Relaxed structures from a DFT study of Al on Ga's site next to interstitial O in Ga2O3 (C2/m); on the Ga site with 6 O at 1.94 to 2.08 Å

They can include metastable forms, forms that only their symmetry keeps from distorting, and reference structures, such as a clean host or a free molecule. Many lattices were held, and may come from another functional. Learned potentials proposed many of the starting structures, and made any amorphous part.

A supercell with the defect (1 Al, 135 Ga and 205 O atoms, charge -2), relaxed in r2SCAN:
341
Lattice="-8.9059 -7.5996 11.2798 -7.5171 13.6793 5.6388 -10.8679 -12.1593 -5.6454" pbc="T T T"
O -11.175 -10.647 -4.232
Ga -10.187 -9.116 -4
O -7.31 -7.603 -3.45
O -9.701 -9.123 -2.218
O -9.698 -6.08 -2.222
Ga -12.955 -12.173 -1.672
Ga -12.946 -9.126 -1.652
Ga -12.962 -6.079 -1.651
Ga -6.832 -4.576 -1.677
Ga -12.964 -3.043 -1.668
O -11.959 -10.654 -1.357
O -11.959 -7.598 -1.365
O -5.831 -6.089 -1.387
O -11.964 -4.558 -1.368
O -5.829 -3.063 -1.386
Ga -10.051 -7.599 -1.064
Ga -10.056 -4.564 -1.058
Ga -16.184 -3.034 -1.04
Ga -3.922 -3.04 -1.048
O -14.285 -12.168 -0.358
O -8.164 -7.6 -0.369
O -8.165 -4.567 -0.374
O -14.294 -3.035 -0.352
O -8.17 -1.536 -0.375
O -14.303 0.001 -0.364
O -14.273 -9.11 -0.341
O -14.288 -6.067 -0.336
O -16.311 -10.611 0.346
O -10.219 -9.121 0.346
O -10.222 -6.084 0.342
O -10.225 -3.048 0.343
O -10.251 -0.019 0.343
O -16.362 1.519 0.348
O -16.34 -7.583 0.38
O -16.346 -4.549 0.371
O -16.352 -1.52 0.357
O -4.096 -1.531 0.35
Ga -14.474 -13.683 1.045
Ga -14.441 -10.636 1.037
Ga -8.333 -6.078 1.033
Ga -8.329 -3.043 1.028
Ga -2.201 -1.514 1.031
Ga -8.356 -0.002 1.039
Ga -14.472 1.529 1.024
Ga -2.208 1.522 1.041
Ga -14.459 -7.594 1.055
Ga -14.452 -4.551 1.058
Ga -14.461 -1.523 1.051
O -12.541 -10.639 1.378
O -12.553 -7.605 1.37
O -6.418 -6.076 1.351
O -12.546 -4.554 1.366
O -18.677 -3.033 1.372
O -6.418 -3.042 1.361
O -12.555 -1.527 1.363
O -18.679 -0.003 1.37
O -6.439 -0.01 1.364
O -12.563 1.534 1.35
O -6.461 3.031 1.491
Ga -11.558 -6.08 1.649
Ga -11.56 3.051 1.649
Ga -17.625 -10.588 1.669
Ga -11.545 -9.116 1.66
Ga -17.673 -7.571 1.681
Ga -5.422 -4.558 1.669
Ga -17.679 -4.546 1.676
Ga -11.543 -3.038 1.67
Ga -17.68 -1.516 1.672
Ga -5.426 -1.52 1.665
Ga -11.577 0.005 1.653
Ga -17.687 1.519 1.662
Ga -5.452 1.508 1.685
O -14.818 -12.154 2.193
O -14.828 -9.123 2.205
O -8.694 -7.599 2.189
O -14.809 -6.074 2.216
O -8.686 -4.559 2.175
O -14.802 -3.039 2.226
O -8.696 -1.527 2.171
O -14.812 0.003 2.198
O -2.553 -0.009 2.201
O -8.716 1.526 2.187
O -14.832 3.045 2.188
O -2.567 3.024 2.237
O -8.72 4.558 2.206
O -17.247 -16.738 3.385
O -17.236 -13.685 3.401
O -11.083 -9.128 3.435
O -11.108 -6.107 3.416
O -17.202 -4.555 3.447
O -4.925 -4.553 3.434
O -11.058 -3.046 3.434
O -17.197 -1.524 3.442
O -4.937 -1.525 3.434
O -11.109 0.027 3.414
O -17.202 1.508 3.437
O -4.935 1.516 3.448
O -11.101 3.055 3.425
O -11.088 6.083 3.432
O -17.221 -10.648 3.453
O -17.204 -7.594 3.454
O -4.938 4.566 3.496
O -4.955 7.605 3.46
Ga -8.211 -1.515 3.945
Ga -8.195 1.531 3.943
Ga -14.376 -12.162 3.973
Ga -14.355 -9.127 3.975
Ga -8.202 -7.58 3.959
Ga -14.315 -6.075 3.984
Ga -20.462 -4.562 3.976
Ga -8.216 -4.564 3.956
Ga -14.287 -3.047 4.002
Ga -20.476 -1.526 3.975
Ga -14.321 -0.011 3.971
Ga -14.357 3.045 3.958
Ga -8.216 4.563 3.971
Ga -14.35 6.076 3.96
Ga -8.219 7.601 3.969
O -7.173 -6.077 4.174
O -7.215 -3.041 4.22
O -7.192 0.01 4.191
O -19.549 -12.236 4.294
O -13.362 -10.649 4.259
O -19.481 -9.145 4.26
O -13.352 -7.616 4.267
O -19.465 -6.084 4.266
O -13.299 -4.571 4.27
O -19.464 -3.04 4.261
O -13.305 -1.517 4.256
O -19.467 -0.011 4.265
O -13.361 1.532 4.255
O -7.211 3.051 4.283
O -13.356 4.56 4.261
O -7.225 6.085 4.294
O -7.224 9.125 4.264
Ga -17.637 -15.215 4.54
Ga -17.645 -12.195 4.577
Ga -11.451 -10.641 4.596
Ga -17.581 -9.127 4.602
Ga -11.443 -7.603 4.592
Ga -17.551 -6.07 4.615
Ga -11.372 -4.571 4.615
Ga -17.545 -3.038 4.617
Ga -5.323 -3.042 4.607
Ga -11.383 -1.515 4.608
Ga -17.551 -0.013 4.608
Ga -5.31 -0.008 4.6
Ga -11.453 1.531 4.579
Ga -17.568 3.034 4.584
Ga -5.3 3.035 4.614
Ga -11.443 4.566 4.592
Ga -5.315 6.089 4.627
Ga -11.441 7.6 4.593
O -9.529 -4.75 5.21
O -9.538 -1.403 5.188
O -9.537 1.591 5.239
O -15.709 -15.208 5.258
O -15.709 -12.167 5.274
O -15.684 -9.121 5.284
O -9.53 -7.612 5.265
O -15.651 -6.067 5.291
O -21.799 -4.558 5.28
O -15.642 -3.041 5.293
O -21.81 -1.524 5.284
O -15.65 -0.013 5.288
O -15.681 3.042 5.278
O -9.549 4.58 5.284
O -9.551 7.607 5.283
O -9.551 10.637 5.282
O -17.751 -16.72 5.984
O -17.752 -13.688 5.987
O -17.754 -10.646 5.992
O -11.608 -9.132 5.988
O -17.729 -7.597 5.996
O -11.541 -6.136 6.006
O -5.5 -4.568 5.996
O -17.703 -4.548 6.007
O -11.521 -3.051 6.006
O -17.704 -1.531 6.008
O -5.496 -1.528 5.995
O -11.595 0.052 5.974
O -17.726 1.51 5.995
O -11.608 3.065 5.986
O -11.61 6.088 5.992
O -11.607 9.118 5.994
Al -9.633 -6.178 6.551
Ga -9.626 0.101 6.558
Ga -15.871 -13.689 6.658
Ga -21.985 -12.163 6.68
Ga -15.865 -10.651 6.669
Ga -21.971 -9.126 6.665
Ga -15.827 -7.598 6.677
Ga -21.962 -6.083 6.677
Ga -15.75 -4.538 6.709
Ga -21.995 -3.041 6.686
Ga -15.754 -1.54 6.709
Ga -15.83 1.519 6.679
Ga -9.706 3.075 6.683
Ga -15.849 4.562 6.674
Ga -9.718 6.095 6.685
Ga -9.718 9.127 6.685
O -7.772 -6.183 6.856
O -7.707 0.087 6.894
O -20.102 -15.199 7.03
O -20.086 -12.154 7.04
O -13.955 -10.634 7.012
O -20.067 -9.112 7.013
O -13.92 -7.588 7.018
O -20.057 -6.076 7.006
O -13.826 -4.529 7.026
Ga -9.826 -3.064 6.989
O -7.856 -3.052 6.957
O -20.067 -3.04 7.005
O -13.83 -1.56 7.021
O -20.068 0 7.005
O -13.927 1.52 7.02
O -7.79 3.072 7.025
O -13.942 4.563 7.013
O -7.811 6.099 7.029
Ga -19.095 -13.682 7.279
Ga -12.965 -12.157 7.304
Ga -19.083 -10.639 7.298
Ga -12.942 -9.119 7.295
Ga -19.063 -7.596 7.301
Ga -12.884 -6.076 7.3
Ga -19.056 -4.553 7.292
Ga -6.919 -4.604 7.264
Ga -19.064 -1.52 7.289
Ga -6.897 -1.513 7.28
Ga -12.909 -0.002 7.297
Ga -19.067 1.515 7.298
Ga -12.936 3.043 7.295
Ga -12.945 6.085 7.3
Ga -12.722 -3.044 7.525
O -9.764 -4.853 7.702
O -9.765 -1.29 7.728
O -16.213 -12.169 7.832
O -22.337 -10.633 7.838
O -16.214 -9.125 7.828
O -22.338 -7.603 7.831
O -10.014 -7.593 7.777
O -16.189 -6.078 7.825
O -22.331 -4.568 7.835
O -22.327 -1.523 7.839
O -16.183 0 7.83
O -10.051 1.568 7.813
O -16.21 3.045 7.836
O -10.073 4.584 7.845
O -10.073 7.61 7.847
O -10.071 10.644 7.841
O -22.349 -13.667 7.869
O -16.118 -3.039 7.885
O -11.022 -3.067 8.681
O -18.6 -10.64 9.069
O -24.728 -9.119 9.077
O -12.468 -9.123 9.069
O -18.599 -7.6 9.073
O -24.756 -6.073 9.07
O -12.474 -6.059 9.1
O -18.6 -4.574 9.068
O -18.606 -1.504 9.067
O -12.48 -0.019 9.095
O -18.602 1.518 9.075
O -12.464 3.044 9.069
O -12.442 6.081 9.065
O -13.356 -3.035 9.28
Ga -9.812 -4.486 9.512
Ga -9.801 -1.622 9.537
Ga -15.742 -9.155 9.601
Ga -21.877 -7.606 9.608
Ga -9.611 -7.548 9.572
Ga -15.812 -6.156 9.613
Ga -21.874 -4.552 9.615
Ga -15.488 -3.039 9.633
Ga -21.869 -1.533 9.615
Ga -15.814 0.079 9.621
Ga -9.599 1.468 9.592
Ga -15.737 3.076 9.613
Ga -9.59 4.545 9.616
O -20.873 -9.121 9.892
O -14.749 -7.64 9.887
O -20.884 -6.082 9.893
O -8.686 -6.015 9.948
O -8.649 -3.056 9.912
O -20.853 -3.044 9.898
O -20.888 0.001 9.903
O -14.748 1.56 9.899
O -14.722 4.581 9.892
O -14.868 -4.716 10.136
O -14.873 -1.363 10.142
Ga -18.964 -9.125 10.23
Ga -25.103 -7.591 10.229
Ga -12.84 -7.601 10.232
Ga -18.987 -6.083 10.235
Ga -25.164 -4.539 10.21
Ga -18.908 -3.041 10.209
Ga -18.99 0.002 10.238
Ga -12.833 1.525 10.228
Ga -12.812 4.564 10.225
Ga -12.816 7.603 10.231
Ga -12.937 -4.593 10.331
Ga -12.942 -1.48 10.328
O -10.946 -7.611 10.906
O -17.126 -6.127 10.932
O -23.223 -4.554 10.904
O -17.026 -3.04 10.914
O -17.129 0.045 10.941
O -10.942 1.521 10.914
O -17.072 3.043 10.921
O -10.923 4.552 10.921
O -11.027 -4.581 10.974
O -11.031 -1.506 10.972
O -19.134 -4.555 11.62
O -19.135 -1.524 11.625
O -19.155 1.538 11.636
O -12.992 3.037 11.629
O -12.965 6.056 11.62
O -13.022 -6.128 11.671
O -13.023 0.042 11.673
O -13.039 -3.043 11.759
Ga -17.239 -4.548 12.296
Ga -23.386 -3.038 12.296
Ga -17.24 -1.536 12.3
Ga -17.261 1.514 12.333
Ga -17.224 4.54 12.324
Ga -11.15 -3.042 12.353
O -21.472 -3.032 12.645
O -21.472 -0.003 12.647
O -15.31 4.521 12.641
O -15.347 1.511 12.665
O -15.369 -1.524 12.776
Ga -20.464 -1.519 12.936
Ga -14.317 3.01 12.942
Ga -14.3 6.034 12.928
Ga -14.373 -3.047 13.026
Ga -14.356 -0.007 12.969
O -17.622 -0.009 13.484
O -17.607 3.032 13.486
O -19.992 1.518 14.712
Ga -17.121 3.055 15.257
O -16.141 4.584 15.532

The perfect crystal (Ga2O3), relaxed in r2SCAN with the lattice held:
{"group": "P-1", "cell": {"a": 8.666, "b": 14.77, "c": 15.074, "alpha": 109.35, "beta": 98.37, "gamma": 94.0}, "sites": [["Ga", "2i", 0.0191, 0.9571, 0.6002], ["Ga", "2i", 0.028, 0.5343, 0.8552], ["Ga", "2i", 0.0309, 0.7598, 0.6742], ["Ga", "2i", 0.0396, 0.3371, 0.9292], ["Ga", "2i", 0.0779, 0.2512, 0.1297], ["Ga", "2i", 0.0867, 0.8284, 0.3847], ["Ga", "2i", 0.0896, 0.054, 0.2037], ["Ga", "2i", 0.0985, 0.6311, 0.4586], ["Ga", "2i", 0.1369, 0.5453, 0.659], ["Ga", "2i", 0.1457, 0.1225, 0.9141], ["Ga", "2i", 0.1484, 0.3481, 0.7331], ["Ga", "2i", 0.1572, 0.9254, 0.9881], ["Ga", "2i", 0.1956, 0.8395, 0.1885], ["Ga", "2i", 0.2046, 0.4167, 0.4435], ["Ga", "2i", 0.2073, 0.6421, 0.2624], ["Ga", "2i", 0.2163, 0.2194, 0.5174], ["Ga", "2i", 0.2545, 0.1335, 0.7178], ["Ga", "2i", 0.2634, 0.7107, 0.9729], ["Ga", "2i", 0.2662, 0.9364, 0.7918], ["Ga", "2i", 0.275, 0.5136, 0.0468], ["Ga", "2i", 0.3132, 0.4277, 0.2472], ["Ga", "2i", 0.3221, 0.0048, 0.5022], ["Ga", "2i", 0.325, 0.2304, 0.3212], ["Ga", "2i", 0.3338, 0.8077, 0.5763], ["Ga", "2i", 0.372, 0.7218, 0.7767], ["Ga", "2i", 0.3808, 0.299, 0.0317], ["Ga", "2i", 0.3837, 0.5245, 0.8506], ["Ga", "2i", 0.3926, 0.1017, 0.1056], ["Ga", "2i", 0.4309, 0.0159, 0.306], ["Ga", "2i", 0.4397, 0.593, 0.561], ["Ga", "2i", 0.4426, 0.8186, 0.3801], ["Ga", "2i", 0.4513, 0.3959, 0.6352], ["Ga", "2i", 0.4897, 0.31, 0.8355], ["Ga", "2i", 0.4985, 0.8872, 0.0905], ["O", "2i", 0.0066, 0.3867, 0.83], ["O", "2i", 0.0177, 0.3764, 0.3443], ["O", "2i", 0.0292, 0.1483, 0.5111], ["O", "2i", 0.0297, 0.1458, 0.0183], ["O", "2i", 0.041, 0.9178, 0.1851], ["O", "2i", 0.0523, 0.9074, 0.6994], ["O", "2i", 0.0654, 0.6808, 0.3594], ["O", "2i", 0.0766, 0.6705, 0.8737], ["O", "2i", 0.088, 0.4425, 0.0405], ["O", "2i", 0.0885, 0.4399, 0.5477], ["O", "2i", 0.0999, 0.2119, 0.7145], ["O", "2i", 0.1111, 0.2015, 0.2288], ["O", "2i", 0.1243, 0.9749, 0.8888], ["O", "2i", 0.1354, 0.9646, 0.4031], ["O", "2i", 0.1468, 0.7366, 0.5699], ["O", "2i", 0.1473, 0.734, 0.0772], ["O", "2i", 0.1587, 0.506, 0.2439], ["O", "2i", 0.1699, 0.4957, 0.7582], ["O", "2i", 0.1831, 0.2691, 0.4182], ["O", "2i", 0.1942, 0.2587, 0.9325], ["O", "2i", 0.2056, 0.0307, 0.0994], ["O", "2i", 0.2062, 0.0281, 0.6065], ["O", "2i", 0.2176, 0.8001, 0.7734], ["O", "2i", 0.2287, 0.7897, 0.2877], ["O", "2i", 0.2419, 0.5632, 0.9476], ["O", "2i", 0.2531, 0.5528, 0.4619], ["O", "2i", 0.2644, 0.3248, 0.6287], ["O", "2i", 0.2649, 0.3222, 0.136], ["O", "2i", 0.2764, 0.0942, 0.3028], ["O", "2i", 0.2875, 0.0839, 0.8171], ["O", "2i", 0.3007, 0.8573, 0.477], ["O", "2i", 0.3118, 0.847, 0.9914], ["O", "2i", 0.3233, 0.6189, 0.1581], ["O", "2i", 0.3238, 0.6164, 0.6654], ["O", "2i", 0.3352, 0.3884, 0.8322], ["O", "2i", 0.3463, 0.378, 0.3464], ["O", "2i", 0.3596, 0.1514, 0.0065], ["O", "2i", 0.3707, 0.141, 0.5208], ["O", "2i", 0.3821, 0.913, 0.6876], ["O", "2i", 0.3827, 0.9105, 0.1948], ["O", "2i", 0.394, 0.6824, 0.3615], ["O", "2i", 0.4052, 0.6721, 0.8759], ["O", "2i", 0.4184, 0.4455, 0.5359], ["O", "2i", 0.4295, 0.4352, 0.0502], ["O", "2i", 0.441, 0.2071, 0.2169], ["O", "2i", 0.4415, 0.2046, 0.7242], ["O", "2i", 0.4528, 0.9766, 0.891], ["O", "2i", 0.464, 0.9662, 0.4053], ["O", "2i", 0.4772, 0.7397, 0.0653], ["O", "2i", 0.4883, 0.7293, 0.5796], ["O", "2i", 0.4998, 0.5013, 0.7464]]}

A supercell with the defect (1 Al, 135 Ga and 204 O atoms), relaxed in r2SCAN:
340
Lattice="-8.9059 -7.5996 11.2798 -7.5171 13.6793 5.6388 -10.8679 -12.1593 -5.6454" pbc="T T T"
O -11.158 -10.635 -4.275
Ga -10.16 -9.114 -3.988
O -7.291 -7.599 -3.443
O -9.695 -9.119 -2.211
O -9.694 -6.08 -2.212
Ga -12.958 -12.161 -1.668
Ga -12.957 -9.12 -1.668
Ga -12.959 -6.08 -1.668
Ga -6.831 -4.562 -1.67
Ga -12.959 -3.041 -1.669
O -11.961 -10.641 -1.377
O -11.962 -7.6 -1.376
O -5.832 -6.08 -1.376
O -11.962 -4.561 -1.377
O -5.834 -3.042 -1.378
Ga -10.053 -7.6 -1.052
Ga -10.054 -4.562 -1.051
Ga -16.183 -3.038 -1.053
Ga -3.924 -3.04 -1.048
O -14.293 -12.159 -0.361
O -14.292 -9.119 -0.361
O -8.164 -7.6 -0.361
O -14.293 -6.08 -0.361
O -8.165 -4.56 -0.361
O -14.293 -3.038 -0.362
O -8.165 -1.52 -0.359
O -14.294 0.003 -0.362
O -16.349 -4.56 0.349
O -16.349 -1.518 0.35
O -16.348 1.528 0.35
O -16.349 -10.639 0.35
O -10.22 -9.119 0.35
O -16.349 -7.599 0.35
O -10.221 -6.081 0.351
O -10.22 -3.04 0.353
O -4.093 -1.519 0.355
O -10.222 0.001 0.353
Ga -14.46 -13.679 1.039
Ga -14.461 -10.639 1.041
Ga -14.46 -7.6 1.04
Ga -8.334 -6.08 1.041
Ga -14.46 -4.559 1.039
Ga -8.331 -3.041 1.044
Ga -14.462 -1.52 1.041
Ga -2.206 -1.52 1.044
Ga -8.333 -0.001 1.042
Ga -14.463 1.521 1.037
Ga -2.2 1.522 1.042
Ga -8.333 3.041 1.043
O -12.552 -10.639 1.37
O -12.552 -7.6 1.37
O -6.425 -6.078 1.371
O -12.552 -4.558 1.37
O -18.679 -3.039 1.368
O -6.423 -3.039 1.371
O -12.553 -1.518 1.368
O -18.682 0 1.366
O -6.424 0.001 1.37
O -12.556 1.523 1.367
O -6.424 3.041 1.372
Ga -17.684 -10.641 1.658
Ga -11.553 -9.119 1.658
Ga -17.683 -7.599 1.657
Ga -11.556 -6.079 1.659
Ga -17.682 -4.559 1.657
Ga -5.426 -4.559 1.664
Ga -11.555 -3.038 1.66
Ga -17.682 -1.518 1.657
Ga -5.427 -1.519 1.663
Ga -11.558 0.002 1.659
Ga -17.685 1.521 1.655
Ga -5.427 1.521 1.66
Ga -11.559 3.043 1.658
O -14.822 -12.16 2.202
O -14.82 -9.12 2.198
O -8.69 -7.6 2.199
O -14.819 -6.08 2.198
O -8.69 -4.561 2.202
O -14.818 -3.04 2.2
O -8.69 -1.52 2.201
O -14.819 0.001 2.198
O -2.557 0.001 2.202
O -8.69 1.52 2.199
O -14.824 3.046 2.192
O -2.562 3.038 2.203
O -8.689 4.561 2.202
O -17.211 -10.652 3.432
O -11.084 -9.12 3.434
O -17.213 -7.604 3.432
O -11.084 -6.079 3.434
O -17.212 -4.56 3.432
O -4.959 -4.559 3.44
O -11.084 -3.04 3.435
O -17.211 -1.519 3.432
O -4.959 -1.519 3.439
O -11.085 0.002 3.433
O -17.213 1.52 3.43
O -4.956 1.52 3.436
O -11.085 3.041 3.432
O -4.955 4.561 3.436
O -11.085 6.08 3.433
O -4.955 7.6 3.436
O -17.247 -16.653 3.464
O -17.246 -13.745 3.464
Ga -14.343 -12.163 3.974
Ga -14.346 -9.12 3.972
Ga -8.22 -7.601 3.974
Ga -14.349 -6.08 3.972
Ga -20.475 -4.561 3.971
Ga -8.218 -4.561 3.978
Ga -14.345 -3.04 3.975
Ga -20.475 -1.521 3.97
Ga -8.219 -1.52 3.977
Ga -14.348 -0.002 3.973
Ga -8.22 1.52 3.974
Ga -14.35 3.041 3.968
Ga -8.216 4.559 3.976
Ga -14.344 6.079 3.973
Ga -8.218 7.599 3.974
O -19.474 -12.162 4.267
O -13.351 -10.64 4.265
O -19.477 -9.123 4.261
O -13.351 -7.6 4.263
O -19.478 -6.081 4.261
O -7.223 -6.082 4.267
O -13.35 -4.561 4.263
O -19.478 -3.041 4.259
O -7.222 -3.04 4.262
O -13.348 -1.52 4.263
O -19.478 -0.002 4.262
O -7.224 0.001 4.267
O -13.352 1.52 4.26
O -7.221 3.039 4.266
O -13.35 4.558 4.263
O -7.221 6.08 4.265
O -7.223 9.12 4.265
Al -17.574 -15.199 4.616
Ga -17.569 -12.181 4.581
Ga -11.442 -10.64 4.594
Ga -17.57 -9.128 4.59
Ga -11.442 -7.599 4.592
Ga -17.569 -6.082 4.589
Ga -11.442 -4.56 4.594
Ga -17.571 -3.039 4.591
Ga -5.317 -3.039 4.601
Ga -11.439 -1.519 4.593
Ga -17.57 0 4.589
Ga -5.317 0.001 4.597
Ga -11.443 1.52 4.592
Ga -17.57 3.04 4.589
Ga -5.312 3.04 4.595
Ga -11.441 4.56 4.593
Ga -5.314 6.079 4.595
Ga -11.442 7.598 4.593
O -15.732 -15.199 5.249
O -15.688 -12.17 5.275
O -15.682 -9.122 5.279
O -9.552 -7.597 5.283
O -15.682 -6.08 5.28
O -21.81 -4.559 5.278
O -9.554 -4.561 5.284
O -15.682 -3.039 5.279
O -21.811 -1.52 5.276
O -9.554 -1.518 5.284
O -15.682 0.001 5.28
O -9.552 1.52 5.283
O -15.682 3.041 5.278
O -9.553 4.56 5.282
O -9.553 7.6 5.281
O -9.553 10.64 5.282
O -17.745 -16.663 5.969
O -17.744 -13.736 5.969
O -17.737 -10.65 5.991
O -11.609 -9.12 5.994
O -17.737 -7.602 5.991
O -11.607 -6.078 5.996
O -17.738 -4.56 5.991
O -5.483 -4.559 6.004
O -11.608 -3.04 5.996
O -17.739 -1.52 5.991
O -5.482 -1.52 6.004
O -11.607 -0.001 5.996
O -17.737 1.519 5.991
O -11.609 3.038 5.994
O -11.61 6.079 5.994
O -11.609 9.119 5.994
Ga -15.854 -13.684 6.672
Ga -21.973 -12.161 6.676
Ga -15.853 -10.643 6.68
Ga -21.978 -9.12 6.678
Ga -9.719 -9.116 6.682
Ga -15.848 -7.6 6.682
Ga -21.976 -6.08 6.679
Ga -9.717 -6.074 6.689
Ga -15.853 -4.56 6.682
Ga -21.978 -3.04 6.676
Ga -9.717 -3.04 6.683
Ga -15.85 -1.519 6.681
Ga -9.716 -0.005 6.689
Ga -15.848 1.52 6.682
Ga -9.72 3.04 6.683
Ga -15.849 4.561 6.679
Ga -9.722 6.078 6.683
Ga -9.719 9.119 6.684
O -20.076 -15.2 7.017
O -20.064 -12.164 7.006
O -13.944 -10.641 7.008
O -20.069 -9.119 7.007
O -13.94 -7.599 7.009
O -20.068 -6.079 7.009
O -7.806 -6.07 7.02
O -13.944 -4.56 7.009
O -20.069 -3.04 7.005
O -7.812 -3.038 6.996
O -13.942 -1.518 7.009
O -20.069 0.002 7.006
O -7.805 -0.008 7.022
O -13.941 1.521 7.01
O -7.812 3.039 7.013
O -13.941 4.56 7.01
O -7.813 6.08 7.013
Ga -19.067 -13.686 7.291
Ga -12.947 -12.161 7.298
Ga -19.073 -10.641 7.296
Ga -12.945 -9.121 7.3
Ga -19.071 -7.6 7.299
Ga -12.944 -6.078 7.3
Ga -19.071 -4.559 7.298
Ga -6.811 -4.548 7.324
Ga -12.947 -3.039 7.298
Ga -19.075 -1.519 7.297
Ga -6.809 -1.531 7.325
Ga -12.943 0.001 7.3
Ga -19.071 1.521 7.298
Ga -12.944 3.041 7.301
Ga -12.946 6.081 7.3
O -22.336 -13.678 7.837
O -16.213 -12.167 7.834
O -22.333 -10.641 7.836
O -16.206 -9.121 7.839
O -22.333 -7.599 7.838
O -10.073 -7.597 7.843
O -16.209 -6.081 7.84
O -22.339 -4.558 7.839
O -16.208 -3.039 7.839
O -22.332 -1.52 7.834
O -16.208 0 7.84
O -10.073 1.517 7.843
O -16.207 3.04 7.839
O -10.08 4.558 7.842
O -10.08 7.599 7.842
O -10.081 10.639 7.842
O -10.067 -4.554 7.853
O -10.067 -1.526 7.853
O -18.603 -10.64 9.071
O -24.732 -9.115 9.07
O -12.473 -9.12 9.074
O -18.602 -7.599 9.074
O -24.731 -6.067 9.071
O -12.475 -6.08 9.074
O -18.606 -4.558 9.074
O -12.477 -3.039 9.073
O -18.603 -1.52 9.072
O -12.475 0.001 9.075
O -18.604 1.519 9.074
O -12.471 3.04 9.075
O -12.473 6.08 9.074
Ga -15.736 -9.121 9.615
Ga -21.863 -7.599 9.613
Ga -9.604 -7.595 9.618
Ga -15.735 -6.08 9.615
Ga -21.863 -4.558 9.612
Ga -9.582 -4.544 9.627
Ga -15.736 -3.041 9.614
Ga -21.884 -1.521 9.614
Ga -9.583 -1.536 9.626
Ga -15.735 -0.001 9.615
Ga -9.605 1.515 9.618
Ga -15.737 3.04 9.614
Ga -9.606 4.557 9.615
O -20.868 -9.12 9.903
O -14.739 -7.601 9.904
O -20.868 -6.078 9.905
O -8.605 -6.077 9.911
O -14.738 -4.56 9.906
O -20.874 -3.035 9.905
O -8.555 -3.04 9.931
O -14.739 -1.521 9.905
O -20.872 -0.007 9.906
O -14.739 1.52 9.904
O -14.739 4.559 9.903
Ga -18.959 -9.121 10.231
Ga -25.088 -7.593 10.229
Ga -12.832 -7.598 10.235
Ga -18.958 -6.079 10.233
Ga -12.827 -4.559 10.23
Ga -25.085 -4.538 10.221
Ga -18.964 -3.037 10.232
Ga -12.827 -1.521 10.232
Ga -18.961 -0.001 10.232
Ga -12.83 1.52 10.233
Ga -12.83 4.559 10.232
Ga -12.832 7.599 10.236
O -10.941 -7.597 10.922
O -17.071 -6.079 10.921
O -10.934 -4.554 10.919
O -23.206 -4.549 10.913
O -17.072 -3.039 10.921
O -10.934 -1.525 10.92
O -17.071 0.001 10.921
O -10.94 1.518 10.923
O -17.071 3.04 10.921
O -10.941 4.559 10.922
O -12.996 -6.078 11.634
O -19.128 -4.559 11.633
O -12.997 -3.041 11.634
O -19.127 -1.52 11.634
O -12.995 -0.002 11.633
O -19.128 1.52 11.633
O -12.998 3.039 11.634
O -12.997 6.079 11.634
Ga -23.373 -3.034 12.311
Ga -11.11 -3.04 12.326
Ga -17.237 -1.519 12.323
Ga -17.238 1.52 12.322
O -21.463 -3.036 12.641
O -21.462 -0.001 12.642
O -15.328 4.563 12.65
O -15.329 -1.519 12.652
O -15.328 1.519 12.651
Ga -14.332 -3.039 12.941
Ga -20.463 -1.519 12.94
Ga -14.329 0 12.94
Ga -14.334 3.041 12.94
Ga -14.332 6.085 12.94
O -17.597 0 13.48
O -17.593 3.041 13.48
O -19.991 1.519 14.711
Ga -17.125 3.041 15.255
O -16.127 4.562 15.546
